Relaxed structures from a DFT study of interstitial Al at the Si core of the basal 90° Shockley partial in SiC (P63mc)

They can include metastable forms and reference structures, such as a clean host or a free molecule. Learned potentials proposed many of the starting structures, and made any amorphous part.

The defect in the perfect supercell (AlC448Si448, charge +1), relaxed in r2SCAN:
897
Lattice="18.6574 -20.1532 -1.5388 18.6574 20.1532 1.5388 0 0 12.3107" pbc="T T T"
Si 17.681 -17.58 0
C 17.766 -15.725 0
Si 15.972 -15.102 0
Si 21.367 -15.1 0
C 15.99 -13.225 0
C 21.332 -13.221 0
Si 14.209 -12.594 0
Si 19.552 -12.59 0
Si 24.884 -12.593 0
C 14.214 -10.703 0
C 19.547 -10.701 0
C 24.878 -10.7 0
Si 10.66 -10.079 0
Si 15.99 -10.075 0
Si 21.326 -10.073 0
Si 26.656 -10.078 0
C 10.662 -8.192 0
C 15.992 -8.191 0
C 21.322 -8.188 0
C 26.652 -8.19 0
Si 7.108 -7.559 0
Si 12.438 -7.56 0
Si 17.768 -7.557 0
Si 23.099 -7.557 0
Si 28.428 -7.561 0
C 7.108 -5.665 0
C 12.44 -5.666 0
C 17.769 -5.665 0
C 23.097 -5.664 0
C 28.425 -5.666 0
Si 5.332 -5.039 0
Si 10.664 -5.042 0
Si 15.992 -5.041 0
Si 21.321 -5.04 0
Si 26.648 -5.042 0
Si 31.974 -5.05 -0.001
C 5.33 -3.15 0.001
C 10.666 -3.154 0
C 15.994 -3.154 0
C 21.321 -3.152 0
C 26.647 -3.153 0
C 31.97 -3.158 -0.002
Si 3.552 -2.526 -0.004
Si 8.891 -2.521 0
Si 14.218 -2.522 0
Si 19.545 -2.521 0
Si 24.87 -2.521 0
Si 30.191 -2.526 -0.001
C 35.426 -0.662 -0.035
C 8.901 -0.625 -0.003
C 14.221 -0.628 0
C 19.546 -0.627 0
C 24.87 -0.627 0
C 30.188 -0.63 -0.001
Si 5.373 0.028 0.009
Si 15.996 -0.004 0
Si 21.321 -0.003 0
Si 26.644 -0.003 0
C 18.679 -18.308 1.515
C 15.1 -15.745 1.538
Si 18.653 -15.093 1.547
C 13.326 -13.231 1.539
C 18.656 -13.221 1.539
C 23.995 -13.225 1.539
Si 16.877 -12.59 1.54
Si 22.224 -12.586 1.54
C 11.55 -10.704 1.539
C 16.88 -10.702 1.539
C 22.213 -10.697 1.539
Si 13.325 -10.078 1.539
Si 18.657 -10.075 1.539
Si 23.992 -10.074 1.539
C 7.996 -8.191 1.539
C 13.327 -8.192 1.539
C 18.657 -8.19 1.539
C 23.987 -8.188 1.539
C 29.316 -8.192 1.539
Si 9.774 -7.561 1.539
Si 15.103 -7.559 1.539
Si 20.434 -7.557 1.539
Si 25.764 -7.558 1.539
C 9.776 -5.668 1.539
C 15.105 -5.666 1.539
C 20.433 -5.664 1.539
C 25.762 -5.665 1.539
C 31.089 -5.669 1.539
Si 8 -5.044 1.539
Si 13.328 -5.041 1.539
Si 18.657 -5.04 1.539
Si 23.985 -5.04 1.539
Si 29.311 -5.045 1.539
C 8.004 -3.159 1.539
C 13.33 -3.154 1.539
C 18.657 -3.153 1.539
C 23.984 -3.152 1.539
C 29.309 -3.155 1.539
Si 6.233 -2.523 1.539
Si 11.554 -2.521 1.539
Si 16.881 -2.522 1.539
Si 22.208 -2.521 1.539
Si 27.532 -2.523 1.539
Si 32.848 -2.533 1.539
C 6.263 -0.638 1.539
C 11.559 -0.627 1.539
C 16.883 -0.628 1.539
C 22.208 -0.627 1.539
C 27.531 -0.628 1.539
C 32.839 -0.633 1.539
Si 8.023 -0.002 1.539
Si 13.334 -0.003 1.539
Si 18.658 -0.003 1.539
Si 23.983 -0.002 1.539
Si 29.303 -0.005 1.539
Si 34.601 -0.025 1.539
Si 3.398 0.212 1.539
Al 1.048 1.07 1.539
C 8.011 1.892 1.539
C 13.335 1.885 1.539
C 18.66 1.885 1.539
C 23.986 1.886 1.539
C 29.311 1.884 1.539
C 34.625 1.873 1.539
C 2.655 2.026 1.539
Si 4.529 2.433 1.539
Si 9.789 2.519 1.539
Si 15.11 2.516 1.539
Si 20.435 2.517 1.539
Si 25.76 2.517 1.539
Si 31.082 2.516 1.539
C 4.467 4.391 1.539
C 9.786 4.415 1.539
C 15.109 4.411 1.539
C 20.436 4.411 1.539
C 25.764 4.412 1.539
C 31.092 4.409 1.539
Si 8.014 5.046 1.539
Si 13.333 5.034 1.539
Si 18.66 5.034 1.539
Si 23.987 5.036 1.539
Si 29.312 5.036 1.539
C 8.003 6.932 1.539
C 13.33 6.923 1.539
C 18.659 6.923 1.539
C 23.988 6.925 1.539
C 29.318 6.923 1.539
Si 11.554 7.554 1.539
Si 16.882 7.552 1.539
Si 22.211 7.555 1.539
Si 27.539 7.556 1.539
C 11.55 9.449 1.539
C 16.881 9.447 1.539
C 22.211 9.45 1.539
C 27.542 9.45 1.539
Si 13.326 10.069 1.539
Si 18.657 10.069 1.539
Si 23.988 10.074 1.539
C 13.323 11.958 1.539
C 18.655 11.959 1.538
C 23.987 11.964 1.54
Si 15.098 12.583 1.538
Si 20.433 12.589 1.539
C 15.094 14.479 1.537
C 20.428 14.488 1.539
Si 18.647 15.094 1.534
C 18.637 16.986 1.53
Si 16.842 17.589 1.53
Si 20.496 -17.51 1.646
C 20.441 -15.683 1.553
Si 17.76 -17.651 3.093
C 17.773 -15.759 3.07
Si 15.987 -15.12 3.078
Si 21.344 -15.08 3.101
C 15.994 -13.234 3.077
C 21.328 -13.209 3.083
Si 14.213 -12.598 3.078
Si 19.549 -12.587 3.081
Si 24.885 -12.593 3.078
C 14.216 -10.706 3.078
C 19.546 -10.699 3.078
C 24.878 -10.7 3.078
Si 10.66 -10.079 3.078
Si 15.991 -10.077 3.079
Si 21.325 -10.073 3.078
Si 26.656 -10.077 3.078
C 10.662 -8.192 3.078
C 15.992 -8.192 3.078
C 21.322 -8.188 3.078
C 26.652 -8.19 3.078
Si 7.107 -7.559 3.078
Si 12.438 -7.56 3.078
Si 17.768 -7.558 3.078
Si 23.099 -7.557 3.078
Si 28.428 -7.561 3.078
C 7.108 -5.665 3.077
C 12.44 -5.666 3.078
C 17.769 -5.665 3.078
C 23.097 -5.664 3.078
C 28.425 -5.666 3.078
Si 5.332 -5.039 3.078
Si 10.664 -5.042 3.078
Si 15.992 -5.041 3.078
Si 21.321 -5.039 3.078
Si 26.648 -5.041 3.078
Si 31.974 -5.05 3.079
C 5.33 -3.15 3.077
C 10.666 -3.154 3.078
C 15.994 -3.154 3.078
C 21.321 -3.152 3.077
C 26.647 -3.153 3.078
C 31.97 -3.158 3.079
Si 3.552 -2.526 3.081
Si 8.891 -2.521 3.077
Si 14.218 -2.522 3.078
Si 19.545 -2.521 3.078
Si 24.87 -2.521 3.078
Si 30.191 -2.526 3.079
C 35.426 -0.662 3.113
C 3.591 -0.646 3.148
C 8.901 -0.625 3.081
C 14.221 -0.628 3.078
C 19.546 -0.627 3.077
C 24.87 -0.627 3.078
C 30.188 -0.63 3.079
Si 5.373 0.028 3.069
Si 10.674 -0.002 3.079
Si 15.996 -0.004 3.078
Si 21.321 -0.003 3.077
Si 26.644 -0.003 3.078
Si 31.956 -0.009 3.083
C 5.383 1.919 3.128
C 10.674 1.887 3.078
C 15.997 1.885 3.078
C 21.323 1.886 3.078
C 26.649 1.886 3.078
C 31.972 1.881 3.079
Si 7.145 2.535 3.092
Si 12.449 2.517 3.078
Si 17.773 2.516 3.078
Si 23.098 2.517 3.078
Si 28.422 2.517 3.078
Si 33.737 2.516 3.085
C 7.128 4.425 3.078
C 12.447 4.412 3.078
C 17.773 4.411 3.078
C 23.1 4.412 3.078
C 28.428 4.411 3.078
Si 5.347 5.037 3.072
Si 10.672 5.036 3.078
Si 15.996 5.033 3.078
Si 21.323 5.035 3.078
Si 26.65 5.036 3.078
Si 31.974 5.037 3.078
C 10.666 6.925 3.078
C 15.994 6.922 3.078
C 21.324 6.924 3.078
C 26.653 6.924 3.078
Si 8.891 7.559 3.078
Si 14.218 7.552 3.078
Si 19.547 7.553 3.078
Si 24.875 7.556 3.078
Si 30.203 7.556 3.078
C 14.215 9.447 3.078
C 19.546 9.448 3.078
C 8.886 9.453 3.078
C 24.877 9.45 3.078
Si 10.662 10.073 3.078
Si 15.991 10.067 3.078
Si 21.323 10.072 3.078
Si 26.653 10.075 3.078
C 15.988 11.957 3.078
C 21.321 11.962 3.078
Si 12.434 12.588 3.078
Si 17.765 12.584 3.078
Si 23.098 12.595 3.078
C 17.76 14.48 3.078
C 23.095 14.493 3.078
Si 15.979 15.091 3.078
Si 21.317 15.115 3.078
C 15.97 16.983 3.078
C 21.308 17.018 3.078
Si 19.518 17.606 3.078
C 19.272 19.438 3.078
C 18.663 -18.277 4.614
Si 20.442 -17.63 4.633
C 15.103 -15.745 4.616
C 20.438 -15.737 4.619
Si 18.661 -15.117 4.619
C 13.327 -13.231 4.617
C 18.658 -13.232 4.615
C 23.994 -13.222 4.618
Si 16.88 -12.597 4.617
Si 22.221 -12.583 4.621
C 11.55 -10.704 4.617
C 16.881 -10.705 4.616
C 22.214 -10.695 4.618
Si 13.326 -10.079 4.617
Si 18.657 -10.076 4.617
Si 23.992 -10.073 4.617
C 7.996 -8.19 4.616
C 13.327 -8.193 4.617
C 18.657 -8.19 4.617
C 23.987 -8.188 4.616
C 29.316 -8.192 4.617
Si 9.773 -7.559 4.616
Si 15.103 -7.559 4.617
Si 20.433 -7.556 4.616
Si 25.764 -7.558 4.616
C 9.774 -5.666 4.616
C 15.105 -5.666 4.617
C 20.433 -5.664 4.616
C 25.761 -5.664 4.616
C 31.088 -5.669 4.617
Si 7.998 -5.04 4.616
Si 13.328 -5.041 4.617
Si 18.657 -5.04 4.616
Si 23.985 -5.04 4.616
Si 29.311 -5.045 4.617
C 8 -3.152 4.616
C 13.33 -3.154 4.617
C 18.657 -3.153 4.616
C 23.984 -3.152 4.616
C 29.308 -3.155 4.617
Si 6.226 -2.513 4.615
Si 11.555 -2.522 4.617
Si 16.881 -2.521 4.617
Si 22.207 -2.521 4.616
Si 27.531 -2.523 4.617
Si 32.849 -2.533 4.623
C 0.874 -0.653 4.633
C 6.247 -0.621 4.624
C 11.56 -0.627 4.618
C 16.884 -0.628 4.616
C 22.208 -0.627 4.616
C 27.53 -0.628 4.617
C 32.83 -0.635 4.63
Si 2.663 -0.01 4.618
Si 8.017 -0.002 4.622
Si 13.335 -0.004 4.617
Si 18.659 -0.003 4.616
Si 23.982 -0.002 4.616
Si 29.302 -0.005 4.618
Si 34.589 -0.017 4.647
C 2.687 1.893 4.635
C 8.022 1.889 4.624
C 13.336 1.885 4.617
C 18.66 1.885 4.616
C 23.986 1.886 4.616
C 29.311 1.884 4.617
C 34.645 1.875 4.613
Si 4.486 2.536 4.635
Si 9.793 2.518 4.62
Si 15.111 2.516 4.617
Si 20.435 2.517 4.616
Si 25.76 2.518 4.617
Si 31.083 2.516 4.619
C 4.449 4.426 4.62
C 9.784 4.413 4.618
C 15.109 4.411 4.617
C 20.436 4.411 4.616
C 25.764 4.412 4.617
C 31.093 4.41 4.617
Si 8.011 5.042 4.618
Si 13.334 5.034 4.617
Si 18.66 5.034 4.616
Si 23.986 5.036 4.616
Si 29.313 5.037 4.617
C 8.003 6.929 4.618
C 13.33 6.923 4.617
C 18.659 6.923 4.616
C 23.988 6.925 4.616
C 29.318 6.924 4.617
Si 11.554 7.554 4.617
Si 16.882 7.552 4.616
Si 22.211 7.555 4.616
Si 27.539 7.556 4.617
C 11.55 9.449 4.617
C 16.881 9.447 4.616
C 22.211 9.45 4.616
C 27.542 9.45 4.617
Si 13.326 10.069 4.617
Si 18.657 10.069 4.617
Si 23.988 10.074 4.616
C 13.323 11.958 4.617
C 18.655 11.959 4.617
C 23.987 11.964 4.616
Si 15.098 12.583 4.617
Si 20.433 12.589 4.616
C 15.094 14.479 4.618
C 20.428 14.488 4.616
Si 18.647 15.094 4.621
C 18.637 16.986 4.626
Si 16.842 17.589 4.625
Si 18.518 19.988 4.714
Si 17.762 -17.639 6.155
C 17.769 -15.747 6.155
Si 15.989 -15.117 6.155
Si 21.335 -15.109 6.155
C 15.992 -13.232 6.155
C 21.327 -13.224 6.155
Si 14.213 -12.597 6.155
Si 19.549 -12.596 6.155
Si 24.886 -12.591 6.155
C 14.215 -10.705 6.155
C 19.546 -10.704 6.155
C 24.879 -10.699 6.155
Si 10.66 -10.079 6.155
Si 15.991 -10.079 6.155
Si 21.324 -10.072 6.155
Si 26.656 -10.077 6.155
C 10.661 -8.191 6.155
C 15.992 -8.192 6.155
C 21.321 -8.188 6.155
C 26.651 -8.189 6.155
Si 7.107 -7.559 6.155
Si 12.438 -7.56 6.155
Si 17.768 -7.558 6.155
Si 23.099 -7.557 6.155
Si 28.427 -7.561 6.155
C 7.107 -5.664 6.155
C 12.44 -5.666 6.155
C 17.769 -5.665 6.155
C 23.097 -5.664 6.155
C 28.424 -5.667 6.155
Si 31.973 -5.051 6.157
Si 5.331 -5.04 6.155
Si 10.663 -5.041 6.155
Si 15.993 -5.041 6.155
Si 21.321 -5.039 6.155
Si 26.648 -5.041 6.155
C 10.665 -3.153 6.155
C 15.994 -3.154 6.155
C 21.321 -3.152 6.155
C 26.646 -3.153 6.155
C 31.968 -3.16 6.159
C 5.331 -3.149 6.154
Si 3.555 -2.525 6.155
Si 8.89 -2.521 6.155
Si 14.218 -2.522 6.155
Si 19.545 -2.521 6.155
Si 24.869 -2.521 6.155
Si 30.191 -2.526 6.157
C 3.55 -0.623 6.155
C 8.9 -0.627 6.16
C 14.222 -0.628 6.155
C 19.546 -0.627 6.155
C 24.869 -0.627 6.155
C 30.186 -0.63 6.16
C 35.521 -0.636 6.159
Si 5.343 -0.003 6.15
Si 10.675 -0.003 6.158
Si 15.997 -0.004 6.155
Si 21.321 -0.003 6.155
Si 26.642 -0.003 6.155
Si 31.954 -0.007 6.164
C 5.344 1.887 6.165
C 10.677 1.886 6.158
C 15.998 1.885 6.155
C 21.323 1.886 6.155
C 26.648 1.886 6.155
C 31.978 1.883 6.156
Si 7.127 2.518 6.157
Si 12.451 2.516 6.157
Si 17.773 2.516 6.155
Si 23.098 2.517 6.155
Si 28.422 2.518 6.156
Si 33.751 2.516 6.159
C 7.116 4.415 6.155
C 12.447 4.411 6.156
C 17.773 4.411 6.155
C 23.1 4.412 6.155
C 28.428 4.412 6.156
Si 5.345 5.045 6.158
Si 10.671 5.036 6.156
Si 15.997 5.033 6.155
Si 21.323 5.035 6.155
Si 26.65 5.037 6.155
Si 31.979 5.036 6.156
C 10.666 6.925 6.156
C 15.995 6.922 6.155
C 21.324 6.924 6.155
C 26.653 6.924 6.155
Si 8.891 7.558 6.156
Si 14.218 7.552 6.155
Si 19.547 7.553 6.155
Si 24.875 7.556 6.155
Si 30.205 7.556 6.155
C 14.215 9.447 6.155
C 19.546 9.448 6.155
C 8.886 9.452 6.156
C 24.876 9.451 6.155
Si 10.662 10.073 6.155
Si 15.991 10.067 6.155
Si 21.323 10.072 6.155
Si 26.653 10.075 6.155
C 15.988 11.956 6.156
C 21.322 11.962 6.155
Si 12.434 12.588 6.156
Si 17.765 12.582 6.157
Si 23.1 12.592 6.155
C 17.759 14.478 6.159
C 23.099 14.487 6.155
Si 15.979 15.093 6.161
Si 21.322 15.101 6.157
C 15.97 16.983 6.165
C 21.32 16.991 6.158
Si 19.543 17.595 6.166
C 18.663 -18.277 7.696
Si 20.442 -17.63 7.677
C 15.103 -15.745 7.694
C 20.438 -15.737 7.692
Si 18.661 -15.117 7.692
C 13.327 -13.231 7.694
C 18.658 -13.232 7.696
C 23.994 -13.222 7.692
Si 16.88 -12.597 7.694
Si 22.221 -12.583 7.689
C 11.55 -10.704 7.694
C 16.881 -10.705 7.694
C 22.214 -10.695 7.692
Si 13.325 -10.079 7.694
Si 18.657 -10.076 7.693
Si 23.992 -10.073 7.694
C 7.996 -8.19 7.694
C 13.327 -8.192 7.694
C 18.657 -8.191 7.694
C 23.987 -8.188 7.694
C 29.315 -8.192 7.694
Si 9.773 -7.559 7.694
Si 15.103 -7.559 7.694
Si 20.433 -7.556 7.694
Si 25.764 -7.558 7.694
C 9.773 -5.665 7.694
C 15.105 -5.666 7.694
C 20.433 -5.664 7.694
C 25.761 -5.664 7.694
C 31.086 -5.671 7.694
Si 7.997 -5.04 7.694
Si 13.328 -5.041 7.694
Si 18.657 -5.04 7.694
Si 23.985 -5.04 7.694
Si 29.31 -5.045 7.694
C 7.998 -3.151 7.694
C 13.33 -3.154 7.694
C 18.658 -3.153 7.694
C 23.984 -3.152 7.694
C 29.306 -3.156 7.694
Si 6.223 -2.52 7.694
Si 11.555 -2.522 7.694
Si 16.882 -2.522 7.694
Si 22.207 -2.521 7.694
Si 27.53 -2.523 7.694
Si 32.856 -2.53 7.694
C 0.884 -0.635 7.694
C 6.222 -0.625 7.694
C 11.562 -0.628 7.694
C 16.884 -0.628 7.694
C 22.208 -0.627 7.694
C 27.527 -0.628 7.694
C 32.855 -0.632 7.694
Si 2.67 -0.007 7.694
Si 8.007 -0.004 7.694
Si 13.336 -0.004 7.694
Si 18.659 -0.003 7.694
Si 23.982 -0.002 7.694
Si 29.297 -0.004 7.694
Si 34.629 -0.013 7.694
C 2.672 1.885 7.694
C 8.01 1.886 7.694
C 13.338 1.885 7.694
C 18.66 1.885 7.694
C 23.986 1.886 7.694
C 29.312 1.885 7.694
C 34.646 1.879 7.694
Si 4.458 2.518 7.694
Si 9.788 2.517 7.694
Si 15.112 2.516 7.694
Si 20.435 2.517 7.694
Si 25.76 2.518 7.694
Si 31.086 2.518 7.694
C 4.449 4.415 7.694
C 9.781 4.412 7.694
C 15.11 4.411 7.694
C 20.436 4.411 7.694
C 25.764 4.412 7.694
C 31.094 4.411 7.694
Si 8.007 5.038 7.694
Si 13.334 5.034 7.694
Si 18.66 5.034 7.694
Si 23.986 5.036 7.694
Si 29.314 5.037 7.694
C 8.002 6.926 7.694
C 13.331 6.923 7.694
C 18.659 6.923 7.694
C 23.988 6.925 7.694
C 29.318 6.924 7.694
Si 11.555 7.554 7.694
Si 16.882 7.551 7.694
Si 22.211 7.555 7.694
Si 27.54 7.556 7.694
C 11.55 9.449 7.694
C 16.881 9.446 7.694
C 22.211 9.45 7.694
C 27.542 9.45 7.694
Si 13.326 10.069 7.694
Si 18.657 10.068 7.694
Si 23.988 10.074 7.694
C 13.322 11.958 7.694
C 18.655 11.957 7.695
C 23.988 11.963 7.694
Si 15.098 12.583 7.695
Si 20.433 12.587 7.695
C 15.093 14.478 7.697
C 20.429 14.483 7.695
Si 18.65 15.096 7.697
C 18.645 16.988 7.699
Si 16.867 17.615 7.697
Si 18.643 20.135 7.708
Si 17.76 -17.651 9.217
C 17.773 -15.759 9.24
Si 15.987 -15.12 9.233
Si 21.344 -15.08 9.209
C 15.994 -13.234 9.234
C 21.328 -13.209 9.227
Si 14.213 -12.598 9.233
Si 19.549 -12.587 9.229
Si 24.885 -12.593 9.233
C 14.216 -10.706 9.233
C 19.546 -10.699 9.232
C 24.878 -10.7 9.232
Si 10.66 -10.079 9.233
Si 15.991 -10.077 9.232
Si 21.325 -10.073 9.232
Si 26.656 -10.077 9.232
C 10.662 -8.191 9.233
C 15.992 -8.192 9.233
C 21.322 -8.188 9.233
C 26.651 -8.19 9.233
Si 7.107 -7.559 9.233
Si 12.438 -7.559 9.233
Si 17.768 -7.558 9.233
Si 23.099 -7.557 9.233
Si 28.427 -7.561 9.233
C 7.107 -5.664 9.233
C 12.44 -5.666 9.233
C 17.769 -5.665 9.233
C 23.097 -5.664 9.233
C 28.424 -5.667 9.233
Si 31.973 -5.051 9.231
Si 5.331 -5.04 9.233
Si 10.663 -5.041 9.233
Si 15.992 -5.041 9.233
Si 21.321 -5.039 9.233
Si 26.648 -5.042 9.233
C 10.665 -3.153 9.233
C 15.994 -3.154 9.233
C 21.321 -3.152 9.233
C 26.646 -3.153 9.233
C 31.968 -3.16 9.229
C 5.331 -3.149 9.234
Si 3.555 -2.525 9.233
Si 8.89 -2.521 9.233
Si 14.218 -2.522 9.233
Si 19.545 -2.521 9.233
Si 24.869 -2.521 9.233
Si 30.191 -2.526 9.231
C 3.55 -0.623 9.233
C 8.9 -0.626 9.228
C 14.222 -0.628 9.233
C 19.546 -0.627 9.233
C 24.869 -0.627 9.233
C 30.186 -0.63 9.229
C 35.521 -0.636 9.229
Si 5.343 -0.003 9.238
Si 10.675 -0.003 9.23
Si 15.997 -0.004 9.233
Si 21.321 -0.003 9.233
Si 26.642 -0.003 9.233
Si 31.954 -0.007 9.225
C 5.344 1.887 9.223
C 10.677 1.886 9.23
C 15.998 1.885 9.233
C 21.323 1.886 9.233
C 26.648 1.886 9.233
C 31.978 1.883 9.232
Si 7.127 2.518 9.232
Si 12.451 2.516 9.232
Si 17.773 2.516 9.233
Si 23.098 2.517 9.233
Si 28.422 2.518 9.232
Si 33.751 2.516 9.229
C 7.116 4.415 9.233
C 12.447 4.411 9.232
C 17.773 4.411 9.233
C 23.1 4.412 9.233
C 28.428 4.412 9.233
Si 5.345 5.045 9.23
Si 10.671 5.036 9.232
Si 15.997 5.033 9.233
Si 21.323 5.035 9.233
Si 26.65 5.037 9.233
Si 31.979 5.036 9.233
C 10.666 6.925 9.232
C 15.995 6.922 9.233
C 21.324 6.924 9.233
C 26.653 6.924 9.233
Si 8.891 7.558 9.232
Si 14.218 7.552 9.233
Si 19.547 7.552 9.233
Si 24.875 7.556 9.233
Si 30.204 7.556 9.233
C 14.215 9.447 9.233
C 19.546 9.447 9.233
C 8.886 9.452 9.232
C 24.876 9.45 9.233
Si 10.662 10.072 9.233
Si 15.992 10.066 9.233
Si 21.323 10.071 9.233
Si 26.653 10.075 9.233
C 15.989 11.955 9.233
C 21.322 11.96 9.233
Si 12.433 12.587 9.233
Si 17.765 12.582 9.233
Si 23.099 12.593 9.233
C 17.76 14.478 9.233
C 23.098 14.489 9.233
Si 15.982 15.098 9.233
Si 21.321 15.106 9.233
C 15.978 16.991 9.233
C 21.319 16.999 9.233
Si 19.542 17.617 9.233
Si 20.496 -17.51 10.665
Si 34.589 -0.017 10.742
C 18.679 -18.308 10.795
C 15.1 -15.745 10.773
C 20.441 -15.683 10.758
Si 18.653 -15.093 10.764
C 13.326 -13.231 10.772
C 18.656 -13.221 10.771
C 23.995 -13.225 10.771
Si 16.877 -12.59 10.771
Si 22.224 -12.586 10.77
C 11.55 -10.704 10.772
C 16.88 -10.702 10.772
C 22.213 -10.697 10.771
Si 13.325 -10.078 10.771
Si 18.657 -10.075 10.772
Si 23.992 -10.075 10.772
C 7.996 -8.19 10.772
C 13.327 -8.192 10.771
C 18.657 -8.19 10.772
C 23.987 -8.188 10.772
C 29.316 -8.192 10.772
Si 9.773 -7.559 10.772
Si 15.103 -7.559 10.771
Si 20.434 -7.557 10.772
Si 25.764 -7.558 10.772
C 9.774 -5.665 10.772
C 15.105 -5.666 10.772
C 20.433 -5.664 10.772
C 25.761 -5.665 10.772
C 31.088 -5.669 10.771
Si 7.998 -5.04 10.772
Si 13.328 -5.041 10.772
Si 18.657 -5.04 10.772
Si 23.985 -5.04 10.772
Si 29.311 -5.045 10.771
C 8 -3.152 10.772
C 13.33 -3.154 10.772
C 18.657 -3.153 10.772
C 23.984 -3.152 10.772
C 29.308 -3.155 10.771
Si 6.226 -2.513 10.773
Si 11.555 -2.522 10.771
Si 16.881 -2.521 10.772
Si 22.207 -2.521 10.772
Si 27.531 -2.523 10.771
Si 32.849 -2.533 10.766
C 0.874 -0.653 10.755
C 6.247 -0.621 10.764
C 11.56 -0.627 10.77
C 16.884 -0.628 10.772
C 22.208 -0.627 10.772
C 27.53 -0.628 10.771
C 32.831 -0.635 10.758
Si 2.663 -0.01 10.77
Si 8.017 -0.002 10.766
Si 13.335 -0.004 10.771
Si 18.659 -0.003 10.772
Si 23.982 -0.002 10.772
Si 29.302 -0.005 10.77
C 2.687 1.893 10.753
C 8.022 1.889 10.764
C 13.336 1.885 10.771
C 18.66 1.885 10.772
C 23.986 1.886 10.772
C 29.311 1.884 10.771
C 34.645 1.875 10.775
Si 4.486 2.536 10.754
Si 9.793 2.518 10.768
Si 15.111 2.516 10.772
Si 20.435 2.517 10.772
Si 25.76 2.518 10.772
Si 31.083 2.516 10.769
C 4.449 4.426 10.768
C 9.784 4.413 10.77
C 15.109 4.41 10.772
C 20.436 4.411 10.772
C 25.764 4.412 10.772
C 31.093 4.41 10.771
Si 8.011 5.042 10.77
Si 13.334 5.034 10.771
Si 18.66 5.034 10.772
Si 23.987 5.036 10.772
Si 29.313 5.037 10.771
C 8.003 6.929 10.77
C 13.33 6.923 10.772
C 18.659 6.923 10.772
C 23.988 6.924 10.772
C 29.318 6.924 10.772
Si 11.554 7.554 10.771
Si 16.882 7.551 10.772
Si 22.211 7.555 10.772
Si 27.539 7.556 10.772
C 11.55 9.449 10.772
C 16.881 9.446 10.772
C 22.211 9.45 10.772
C 27.542 9.45 10.772
Si 13.326 10.069 10.772
Si 18.657 10.068 10.772
Si 23.988 10.074 10.772
C 13.322 11.958 10.772
C 18.655 11.957 10.771
C 23.988 11.963 10.772
Si 15.098 12.583 10.77
Si 20.433 12.587 10.771
C 15.093 14.478 10.769
C 20.429 14.483 10.77
Si 18.65 15.096 10.769
C 18.645 16.988 10.767
Si 16.867 17.615 10.768
Si 18.643 20.135 10.757
C 3.591 -0.646 12.241
Si 10.674 -0.002 12.309
Si 31.956 -0.009 12.306
C 5.383 1.919 12.26
C 10.674 1.887 12.31
C 15.997 1.885 12.311
C 21.323 1.886 12.311
C 26.649 1.886 12.311
C 31.972 1.881 12.309
Si 7.145 2.535 12.296
Si 12.449 2.517 12.31
Si 17.773 2.516 12.311
Si 23.098 2.517 12.311
Si 28.422 2.517 12.31
Si 33.737 2.516 12.303
C 7.128 4.425 12.31
C 12.447 4.412 12.31
C 17.773 4.411 12.311
C 23.1 4.412 12.311
C 28.428 4.411 12.31
Si 5.347 5.037 12.316
Si 10.672 5.036 12.31
Si 15.996 5.033 12.311
Si 21.323 5.035 12.311
Si 26.65 5.036 12.311
Si 31.974 5.037 12.31
C 10.666 6.925 12.31
C 15.994 6.922 12.311
C 21.324 6.924 12.311
C 26.653 6.924 12.311
Si 8.891 7.559 12.31
Si 14.218 7.552 12.311
Si 19.547 7.553 12.311
Si 24.875 7.556 12.311
Si 30.203 7.556 12.31
C 14.215 9.447 12.311
C 19.546 9.448 12.311
C 8.886 9.452 12.31
C 24.876 9.451 12.311
Si 10.662 10.073 12.31
Si 15.991 10.067 12.31
Si 21.323 10.072 12.311
Si 26.653 10.075 12.311
C 15.988 11.956 12.31
C 21.322 11.962 12.311
Si 12.434 12.588 12.31
Si 17.765 12.582 12.309
Si 23.1 12.592 12.311
C 17.759 14.478 12.307
C 23.099 14.487 12.311
Si 15.979 15.093 12.305
Si 21.322 15.101 12.308
C 15.97 16.983 12.3
C 21.32 16.991 12.308
Si 19.543 17.595 12.3
Si 18.518 19.988 13.752
